Relaxed structures from a DFT study of these cases:
- a 2-atom Sb cluster on bare NiSi(010), in the setting Pnma, whose b is the shortest axis
- a single Sb adatom on bare NiSi(010), in the setting Pnma, whose b is the shortest axis
- a 3-atom Sb cluster on bare NiSi(010), in the setting Pnma, whose b is the shortest axis

They can include metastable forms and reference structures, such as a clean host or a free molecule. Learned potentials proposed many of the starting structures, and made any amorphous part.

A slab (Ni40SbSi40), relaxed in r2SCAN+rVV10 with the first 32 atoms held:
81
Lattice="10.1792 0 0 0 11.0949 0 0 0 25.1" pbc="T T F"
Si 4.181 0.468 2
Si 9.271 0.468 2
Si 1.636 2.305 2
Si 6.726 2.305 2
Ni 5.048 3.819 2
Ni 10.138 3.819 2
Ni 2.504 4.502 2
Ni 7.593 4.502 2
Si 4.181 6.016 2
Si 9.271 6.016 2
Si 1.636 7.853 2
Si 6.726 7.853 2
Ni 5.048 9.367 2
Ni 10.138 9.367 2
Ni 2.504 10.049 2
Ni 7.593 10.049 2
Ni 2.586 1.046 3.674
Ni 7.676 1.046 3.674
Ni 0.041 1.728 3.674
Ni 5.131 1.728 3.674
Si 3.453 3.242 3.674
Si 8.543 3.242 3.674
Si 0.908 5.079 3.674
Si 5.998 5.079 3.674
Ni 2.586 6.593 3.674
Ni 7.676 6.593 3.674
Ni 0.041 7.276 3.674
Ni 5.131 7.276 3.674
Si 3.453 8.79 3.674
Si 8.543 8.79 3.674
Si 0.908 10.627 3.674
Si 5.998 10.627 3.674
Si 4.183 0.333 5.219
Si 9.271 0.325 5.223
Si 1.632 2.445 5.221
Si 6.726 2.443 5.215
Ni 5.017 3.898 5.33
Ni 10.111 3.909 5.37
Ni 2.493 4.58 5.362
Ni 7.573 4.579 5.375
Si 4.167 6.103 5.409
Si 9.251 6.102 5.414
Si 1.623 7.775 5.41
Si 6.71 7.76 5.422
Ni 5.033 9.29 5.364
Ni 10.119 9.285 5.372
Ni 2.477 9.969 5.353
Ni 7.566 9.951 5.374
Ni 2.588 1.066 6.689
Ni 7.675 1.056 6.682
Ni 0.038 1.714 6.701
Ni 5.138 1.718 6.689
Si 3.446 3.181 6.934
Si 8.513 3.183 6.948
Si 0.887 10.698 6.93
Si 5.969 10.697 6.936
Si 0.935 5.042 7.14
Si 6.006 4.984 7.14
Ni 2.561 6.648 7.205
Ni 7.636 6.614 7.205
Ni 0.01 7.235 7.207
Ni 5.1 7.226 7.203
Si 8.53 8.815 7.17
Si 3.512 8.86 7.152
Ni 10.12 3.491 8.504
Ni 2.484 10.425 8.511
Ni 7.548 10.402 8.513
Si 4.251 0.841 8.62
Si 9.34 0.777 8.604
Si 1.716 1.99 8.6
Si 6.849 2.016 8.589
Ni 5.007 3.422 8.557
Ni 2.444 4.21 8.587
Ni 7.531 4.245 8.628
Si 1.608 8.269 8.606
Ni 4.989 9.704 8.625
Ni 10.063 9.662 8.577
Si 4.158 5.631 8.656
Si 6.681 8.208 8.745
Si 9.349 5.671 8.765
Sb 7.432 6.241 10.306

A slab (Ni40SbSi40), relaxed in r2SCAN+rVV10 with the first 32 atoms held:
81
Lattice="10.1792 0 0 0 11.0949 0 0 0 25.1" pbc="T T F"
Si 4.181 0.468 2
Si 9.271 0.468 2
Si 1.636 2.305 2
Si 6.726 2.305 2
Ni 5.048 3.819 2
Ni 10.138 3.819 2
Ni 2.504 4.502 2
Ni 7.593 4.502 2
Si 4.181 6.016 2
Si 9.271 6.016 2
Si 1.636 7.853 2
Si 6.726 7.853 2
Ni 5.048 9.367 2
Ni 10.138 9.367 2
Ni 2.504 10.049 2
Ni 7.593 10.049 2
Ni 2.586 1.046 3.674
Ni 7.676 1.046 3.674
Ni 0.041 1.728 3.674
Ni 5.131 1.728 3.674
Si 3.453 3.242 3.674
Si 8.543 3.242 3.674
Si 0.908 5.079 3.674
Si 5.998 5.079 3.674
Ni 2.586 6.593 3.674
Ni 7.676 6.593 3.674
Ni 0.041 7.276 3.674
Ni 5.131 7.276 3.674
Si 3.453 8.79 3.674
Si 8.543 8.79 3.674
Si 0.908 10.627 3.674
Si 5.998 10.627 3.674
Si 4.168 0.318 5.204
Si 9.279 0.312 5.201
Si 1.64 2.461 5.213
Si 6.719 2.468 5.194
Ni 7.556 9.971 5.322
Ni 5.015 3.923 5.365
Ni 10.112 3.924 5.38
Ni 2.486 4.6 5.383
Ni 7.578 4.586 5.353
Si 4.17 6.128 5.447
Si 9.262 6.115 5.427
Si 1.623 7.744 5.439
Si 6.698 7.768 5.394
Ni 5.028 9.281 5.379
Ni 10.122 9.276 5.384
Ni 2.47 9.948 5.365
Ni 7.675 1.064 6.619
Ni 2.579 1.058 6.675
Ni 0.048 1.701 6.656
Ni 5.125 1.708 6.652
Si 3.423 3.169 6.924
Si 8.518 3.154 6.916
Si 5.982 10.695 6.924
Si 0.876 10.674 6.963
Ni 7.649 6.648 7.146
Si 8.527 8.905 7.129
Si 0.905 5.038 7.193
Si 6.072 5.006 7.167
Si 3.526 8.867 7.165
Ni 2.543 6.659 7.297
Ni 5.122 7.21 7.29
Ni 10.162 7.252 7.255
Ni 5.028 3.405 8.503
Ni 10.098 3.384 8.524
Ni 2.498 10.455 8.531
Ni 7.553 10.523 8.535
Si 4.304 0.815 8.607
Si 9.383 0.818 8.589
Si 6.786 1.856 8.6
Si 1.744 1.953 8.612
Ni 7.516 4.076 8.629
Ni 2.431 4.179 8.598
Si 4.167 5.564 8.639
Ni 5.029 9.693 8.628
Si 9.203 5.552 8.712
Si 6.764 8.249 8.738
Si 1.674 8.305 8.707
Ni 10.046 9.627 8.677
Sb 9.041 7.742 10.113

A slab (Ni40SbSi40), relaxed in RPBE with the first 32 atoms held:
81
Lattice="10.1792 0 0 0 11.0949 0 0 0 25.1" pbc="T T F"
Si 4.181 0.468 2
Si 9.271 0.468 2
Si 1.636 2.305 2
Si 6.726 2.305 2
Ni 5.048 3.819 2
Ni 10.138 3.819 2
Ni 2.504 4.502 2
Ni 7.593 4.502 2
Si 4.181 6.016 2
Si 9.271 6.016 2
Si 1.636 7.853 2
Si 6.726 7.853 2
Ni 5.048 9.367 2
Ni 10.138 9.367 2
Ni 2.504 10.049 2
Ni 7.593 10.049 2
Ni 2.586 1.046 3.674
Ni 7.676 1.046 3.674
Ni 0.041 1.728 3.674
Ni 5.131 1.728 3.674
Si 3.453 3.242 3.674
Si 8.543 3.242 3.674
Si 0.908 5.079 3.674
Si 5.998 5.079 3.674
Ni 2.586 6.593 3.674
Ni 7.676 6.593 3.674
Ni 0.041 7.276 3.674
Ni 5.131 7.276 3.674
Si 3.453 8.79 3.674
Si 8.543 8.79 3.674
Si 0.908 10.627 3.674
Si 5.998 10.627 3.674
Si 9.286 0.346 5.301
Si 4.192 0.364 5.302
Si 1.645 2.42 5.304
Si 6.732 2.419 5.296
Ni 5.012 3.906 5.392
Ni 10.109 3.92 5.437
Ni 2.483 4.597 5.429
Ni 7.567 4.596 5.444
Ni 5.023 9.276 5.435
Ni 10.114 9.264 5.439
Ni 7.565 9.939 5.44
Ni 2.474 9.963 5.409
Si 4.174 6.148 5.5
Si 9.265 6.149 5.506
Si 1.635 7.724 5.512
Si 6.72 7.719 5.507
Ni 2.606 1.073 6.846
Ni 7.696 1.058 6.819
Ni 0.059 1.71 6.843
Ni 5.152 1.717 6.843
Si 3.458 3.237 7.074
Si 8.527 3.223 7.085
Si 0.899 10.648 7.065
Si 5.983 10.655 7.068
Si 5.996 4.937 7.277
Si 0.933 4.98 7.301
Si 3.494 8.917 7.29
Si 8.535 8.875 7.326
Ni 2.571 6.647 7.384
Ni 7.645 6.615 7.353
Ni 0.016 7.232 7.379
Ni 5.109 7.238 7.351
Si 1.773 1.945 8.849
Si 6.887 1.949 8.818
Ni 5.004 3.362 8.814
Ni 10.104 3.409 8.778
Ni 2.454 4.2 8.824
Ni 7.52 4.217 8.849
Si 1.634 8.27 8.839
Ni 4.982 9.725 8.84
Ni 10.065 9.701 8.818
Ni 2.469 10.493 8.778
Ni 7.542 10.485 8.775
Si 4.298 0.886 8.865
Si 9.399 0.856 8.854
Si 4.216 5.645 8.898
Si 6.696 8.211 8.939
Si 9.349 5.67 8.984
Sb 7.39 6.24 10.57

A slab (Ni40Sb2Si40), relaxed in r2SCAN+rVV10 with the first 32 atoms held:
82
Lattice="10.1792 0 0 0 11.0949 0 0 0 25.1" pbc="T T F"
Si 4.181 0.468 2
Si 9.271 0.468 2
Si 1.636 2.305 2
Si 6.726 2.305 2
Ni 5.048 3.819 2
Ni 10.138 3.819 2
Ni 2.504 4.502 2
Ni 7.593 4.502 2
Si 4.181 6.016 2
Si 9.271 6.016 2
Si 1.636 7.853 2
Si 6.726 7.853 2
Ni 5.048 9.367 2
Ni 10.138 9.367 2
Ni 2.504 10.049 2
Ni 7.593 10.049 2
Ni 2.586 1.046 3.674
Ni 7.676 1.046 3.674
Ni 0.041 1.728 3.674
Ni 5.131 1.728 3.674
Si 3.453 3.242 3.674
Si 8.543 3.242 3.674
Si 0.908 5.079 3.674
Si 5.998 5.079 3.674
Ni 2.586 6.593 3.674
Ni 7.676 6.593 3.674
Ni 0.041 7.276 3.674
Ni 5.131 7.276 3.674
Si 3.453 8.79 3.674
Si 8.543 8.79 3.674
Si 0.908 10.627 3.674
Si 5.998 10.627 3.674
Si 4.187 0.333 5.217
Si 9.277 0.315 5.211
Si 1.626 2.455 5.217
Si 6.725 2.459 5.202
Ni 5.019 3.908 5.349
Ni 10.098 3.921 5.39
Ni 2.487 4.587 5.37
Ni 7.579 4.583 5.356
Si 4.164 6.113 5.416
Si 9.264 6.107 5.406
Si 1.631 7.76 5.427
Si 6.705 7.773 5.395
Ni 5.026 9.284 5.379
Ni 10.121 9.275 5.384
Ni 2.478 9.964 5.353
Ni 7.566 9.955 5.37
Ni 7.683 1.071 6.648
Ni 2.589 1.069 6.669
Ni 0.02 1.718 6.678
Ni 5.144 1.722 6.688
Si 3.446 3.182 6.935
Si 0.889 10.705 6.926
Si 5.978 10.702 6.929
Si 8.473 3.205 6.991
Si 6.002 5.001 7.134
Ni 7.646 6.617 7.143
Si 0.966 5.02 7.167
Ni 0.007 7.219 7.231
Ni 5.11 7.229 7.219
Si 8.524 8.826 7.183
Si 3.503 8.87 7.169
Ni 2.559 6.659 7.257
Ni 10.123 3.439 8.506
Ni 2.477 10.455 8.525
Ni 7.546 10.454 8.53
Si 4.28 0.825 8.625
Si 9.363 0.803 8.605
Si 1.715 1.942 8.598
Si 6.837 1.898 8.586
Ni 5.038 3.341 8.577
Ni 2.468 4.172 8.611
Si 1.6 8.282 8.646
Ni 5 9.702 8.619
Ni 10.06 9.68 8.577
Si 9.263 5.577 8.656
Si 4.157 5.686 8.717
Si 6.684 8.203 8.737
Ni 7.451 4.215 8.76
Sb 7.71 6.497 10.505
Sb 5.474 4.691 10.71

A slab (Ni40Sb2Si40), relaxed in RPBE with the first 32 atoms held:
82
Lattice="10.1792 0 0 0 11.0949 0 0 0 25.1" pbc="T T F"
Si 4.181 0.468 2
Si 9.271 0.468 2
Si 1.636 2.305 2
Si 6.726 2.305 2
Ni 5.048 3.819 2
Ni 10.138 3.819 2
Ni 2.504 4.502 2
Ni 7.593 4.502 2
Si 4.181 6.016 2
Si 9.271 6.016 2
Si 1.636 7.853 2
Si 6.726 7.853 2
Ni 5.048 9.367 2
Ni 10.138 9.367 2
Ni 2.504 10.049 2
Ni 7.593 10.049 2
Ni 2.586 1.046 3.674
Ni 7.676 1.046 3.674
Ni 0.041 1.728 3.674
Ni 5.131 1.728 3.674
Si 3.453 3.242 3.674
Si 8.543 3.242 3.674
Si 0.908 5.079 3.674
Si 5.998 5.079 3.674
Ni 2.586 6.593 3.674
Ni 7.676 6.593 3.674
Ni 0.041 7.276 3.674
Ni 5.131 7.276 3.674
Si 3.453 8.79 3.674
Si 8.543 8.79 3.674
Si 0.908 10.627 3.674
Si 5.998 10.627 3.674
Si 9.292 0.349 5.303
Si 4.193 0.372 5.309
Si 1.636 2.414 5.308
Si 6.729 2.423 5.291
Ni 5.017 3.915 5.417
Ni 10.098 3.922 5.449
Ni 2.481 4.596 5.438
Ni 7.573 4.589 5.427
Ni 5.019 9.276 5.446
Ni 10.114 9.264 5.446
Ni 2.475 9.964 5.41
Ni 7.567 9.952 5.434
Si 9.274 6.146 5.49
Si 4.175 6.154 5.507
Si 1.644 7.723 5.514
Si 6.714 7.737 5.474
Ni 2.605 1.069 6.848
Ni 7.701 1.072 6.811
Ni 0.043 1.714 6.853
Ni 5.159 1.72 6.86
Si 3.454 3.227 7.078
Si 8.489 3.248 7.129
Si 0.9 10.653 7.067
Si 5.99 10.658 7.066
Si 0.96 4.964 7.3
Si 6.004 4.961 7.28
Ni 7.66 6.617 7.281
Si 3.486 8.925 7.299
Si 8.532 8.881 7.322
Ni 2.565 6.654 7.408
Ni 0.019 7.225 7.377
Ni 5.121 7.243 7.372
Si 1.755 1.916 8.85
Si 6.882 1.892 8.812
Ni 5.026 3.31 8.826
Ni 10.104 3.405 8.773
Ni 2.462 4.173 8.832
Ni 4.996 9.705 8.833
Ni 10.064 9.694 8.814
Ni 2.464 10.493 8.791
Ni 7.542 10.494 8.783
Si 9.414 0.846 8.868
Si 4.316 0.855 8.874
Si 9.289 5.61 8.86
Si 4.179 5.705 8.911
Si 6.713 8.19 8.93
Si 1.628 8.264 8.868
Ni 7.463 4.216 8.986
Sb 7.755 6.53 10.779
Sb 5.458 4.729 10.975

A slab (Ni40Sb3Si40), relaxed in r2SCAN+rVV10 with the first 32 atoms held:
83
Lattice="10.1792 0 0 0 11.0949 0 0 0 25.1" pbc="T T F"
Si 4.181 0.468 2
Si 9.271 0.468 2
Si 1.636 2.305 2
Si 6.726 2.305 2
Ni 5.048 3.819 2
Ni 10.138 3.819 2
Ni 2.504 4.502 2
Ni 7.593 4.502 2
Si 4.181 6.016 2
Si 9.271 6.016 2
Si 1.636 7.853 2
Si 6.726 7.853 2
Ni 5.048 9.367 2
Ni 10.138 9.367 2
Ni 2.504 10.049 2
Ni 7.593 10.049 2
Ni 2.586 1.046 3.674
Ni 7.676 1.046 3.674
Ni 0.041 1.728 3.674
Ni 5.131 1.728 3.674
Si 3.453 3.242 3.674
Si 8.543 3.242 3.674
Si 0.908 5.079 3.674
Si 5.998 5.079 3.674
Ni 2.586 6.593 3.674
Ni 7.676 6.593 3.674
Ni 0.041 7.276 3.674
Ni 5.131 7.276 3.674
Si 3.453 8.79 3.674
Si 8.543 8.79 3.674
Si 0.908 10.627 3.674
Si 5.998 10.627 3.674
Si 4.169 0.359 5.245
Si 6.738 2.428 5.218
Si 9.28 0.365 5.263
Si 1.642 2.393 5.255
Ni 5.001 3.85 5.289
Ni 7.602 4.557 5.313
Ni 10.133 3.886 5.355
Ni 2.478 4.561 5.374
Si 4.159 6.049 5.356
Si 9.299 6.071 5.379
Si 1.621 7.8 5.416
Si 6.722 7.819 5.376
Ni 5.036 9.308 5.363
Ni 10.11 9.309 5.398
Ni 2.485 9.983 5.39
Ni 7.56 9.989 5.395
Ni 7.676 1.097 6.739
Ni 5.138 1.733 6.701
Ni 2.586 1.063 6.834
Ni 0.054 1.744 6.777
Si 3.451 3.217 6.961
Si 8.525 3.248 6.975
Si 5.995 4.949 7.001
Ni 7.66 6.55 7.015
Ni 5.151 7.165 7.045
Si 0.882 10.693 6.989
Si 5.94 10.706 6.984
Si 0.94 5.057 7.131
Ni 2.6 6.656 7.154
Ni 10.145 7.263 7.19
Si 3.586 8.827 7.17
Si 8.398 8.776 7.22
Ni 5.043 3.465 8.547
Ni 7.558 10.486 8.549
Si 9.332 0.801 8.633
Si 4.203 0.913 8.629
Si 6.898 2.124 8.628
Ni 10.115 3.57 8.559
Ni 2.543 4.411 8.627
Ni 7.493 4.43 8.624
Si 1.549 8.151 8.647
Ni 10 9.608 8.575
Ni 2.521 10.278 8.576
Si 1.798 2.225 8.664
Si 9.284 5.75 8.719
Si 4.433 5.702 8.828
Ni 5 9.825 8.806
Si 6.563 6.725 9.019
Sb 2.425 6.443 10.423
Sb 6.799 8.947 10.369
Sb 3.53 9.178 10.7

A slab (Ni40Sb3Si40), relaxed in r2SCAN+rVV10 with the first 32 atoms held:
83
Lattice="10.1792 0 0 0 11.0949 0 0 0 25.1" pbc="T T F"
Si 4.181 0.468 2
Si 9.271 0.468 2
Si 1.636 2.305 2
Si 6.726 2.305 2
Ni 5.048 3.819 2
Ni 10.138 3.819 2
Ni 2.504 4.502 2
Ni 7.593 4.502 2
Si 4.181 6.016 2
Si 9.271 6.016 2
Si 1.636 7.853 2
Si 6.726 7.853 2
Ni 5.048 9.367 2
Ni 10.138 9.367 2
Ni 2.504 10.049 2
Ni 7.593 10.049 2
Ni 2.586 1.046 3.674
Ni 7.676 1.046 3.674
Ni 0.041 1.728 3.674
Ni 5.131 1.728 3.674
Si 3.453 3.242 3.674
Si 8.543 3.242 3.674
Si 0.908 5.079 3.674
Si 5.998 5.079 3.674
Ni 2.586 6.593 3.674
Ni 7.676 6.593 3.674
Ni 0.041 7.276 3.674
Ni 5.131 7.276 3.674
Si 3.453 8.79 3.674
Si 8.543 8.79 3.674
Si 0.908 10.627 3.674
Si 5.998 10.627 3.674
Si 6.712 7.946 5.25
Si 9.288 5.927 5.258
Si 4.18 5.967 5.293
Si 1.627 7.923 5.279
Ni 7.565 10.1 5.336
Si 4.179 0.528 5.395
Si 9.266 0.504 5.368
Si 1.637 2.24 5.4
Si 6.704 2.271 5.36
Ni 5.031 3.786 5.388
Ni 10.129 3.763 5.364
Ni 2.495 4.453 5.359
Ni 7.578 4.456 5.351
Ni 5.03 9.418 5.355
Ni 10.109 9.417 5.379
Ni 2.505 10.09 5.358
Ni 7.705 6.632 6.771
Ni 0.005 7.273 6.843
Ni 2.59 6.612 6.88
Ni 5.165 7.274 6.896
Si 0.885 5.139 6.953
Si 6.003 5.152 6.963
Si 3.466 8.752 6.976
Si 8.471 8.804 7
Ni 7.66 1.062 7.057
Ni 0.016 1.681 7.125
Si 3.478 3.222 7.089
Si 8.52 3.251 7.103
Si 0.962 10.574 7.114
Si 6.007 10.582 7.112
Ni 2.591 1.044 7.174
Ni 5.147 1.691 7.177
Ni 10.079 3.983 8.536
Ni 2.457 4.618 8.47
Ni 7.549 4.747 8.521
Ni 10.078 9.197 8.513
Si 9.277 0.21 8.633
Si 1.589 2.529 8.644
Ni 5.002 4.008 8.553
Si 6.896 7.641 8.636
Si 1.574 7.702 8.598
Ni 2.512 9.844 8.638
Si 4.203 0.277 8.746
Si 6.732 2.57 8.719
Si 4.162 6.14 8.65
Si 9.327 6.16 8.664
Ni 5.064 9.096 8.659
Ni 7.494 9.902 8.768
Sb 3.417 7.934 10.474
Sb 7.855 1.093 10.585
Sb 5.552 10.485 10.78

A slab (Ni40Sb3Si40), relaxed in RPBE with the first 32 atoms held:
83
Lattice="10.1792 0 0 0 11.0949 0 0 0 25.1" pbc="T T F"
Si 4.181 0.468 2
Si 9.271 0.468 2
Si 1.636 2.305 2
Si 6.726 2.305 2
Ni 5.048 3.819 2
Ni 10.138 3.819 2
Ni 2.504 4.502 2
Ni 7.593 4.502 2
Si 4.181 6.016 2
Si 9.271 6.016 2
Si 1.636 7.853 2
Si 6.726 7.853 2
Ni 5.048 9.367 2
Ni 10.138 9.367 2
Ni 2.504 10.049 2
Ni 7.593 10.049 2
Ni 2.586 1.046 3.674
Ni 7.676 1.046 3.674
Ni 0.041 1.728 3.674
Ni 5.131 1.728 3.674
Si 3.453 3.242 3.674
Si 8.543 3.242 3.674
Si 0.908 5.079 3.674
Si 5.998 5.079 3.674
Ni 2.586 6.593 3.674
Ni 7.676 6.593 3.674
Ni 0.041 7.276 3.674
Ni 5.131 7.276 3.674
Si 3.453 8.79 3.674
Si 8.543 8.79 3.674
Si 0.908 10.627 3.674
Si 5.998 10.627 3.674
Si 9.302 5.925 5.316
Si 1.653 7.911 5.35
Si 6.713 7.937 5.313
Ni 10.122 3.735 5.431
Ni 2.489 4.445 5.415
Ni 7.575 4.429 5.418
Si 4.184 5.984 5.359
Ni 5.02 9.442 5.414
Ni 10.104 9.434 5.441
Ni 2.492 10.117 5.425
Ni 7.559 10.12 5.415
Si 4.18 0.589 5.498
Si 9.275 0.558 5.468
Si 1.648 2.19 5.501
Si 6.707 2.215 5.454
Ni 5.02 3.761 5.452
Ni 7.718 6.623 6.858
Ni 0.032 7.27 6.913
Ni 2.627 6.63 7.008
Ni 5.181 7.275 6.997
Si 0.903 5.096 7.074
Si 6.017 5.099 7.072
Si 3.473 8.806 7.102
Si 8.474 8.82 7.123
Ni 7.656 1.059 7.23
Ni 0.028 1.676 7.312
Si 3.458 3.325 7.265
Si 8.523 3.312 7.279
Si 0.955 10.49 7.283
Si 5.989 10.519 7.279
Ni 2.576 1.061 7.365
Ni 5.128 1.7 7.361
Si 9.278 0.162 8.834
Ni 5.003 4.078 8.799
Ni 10.07 4.054 8.78
Ni 2.445 4.776 8.764
Ni 7.541 4.874 8.787
Si 6.916 7.501 8.843
Ni 10.057 9.055 8.769
Si 4.176 0.237 8.934
Si 1.618 2.588 8.888
Si 6.748 2.592 8.925
Si 4.278 6.277 8.909
Si 9.399 6.287 8.889
Si 1.57 7.481 8.866
Ni 5.045 8.984 8.903
Ni 2.473 9.741 8.887
Ni 7.481 9.825 8.98
Sb 7.88 1.09 10.83
Sb 3.359 7.972 10.816
Sb 5.493 10.487 11.033
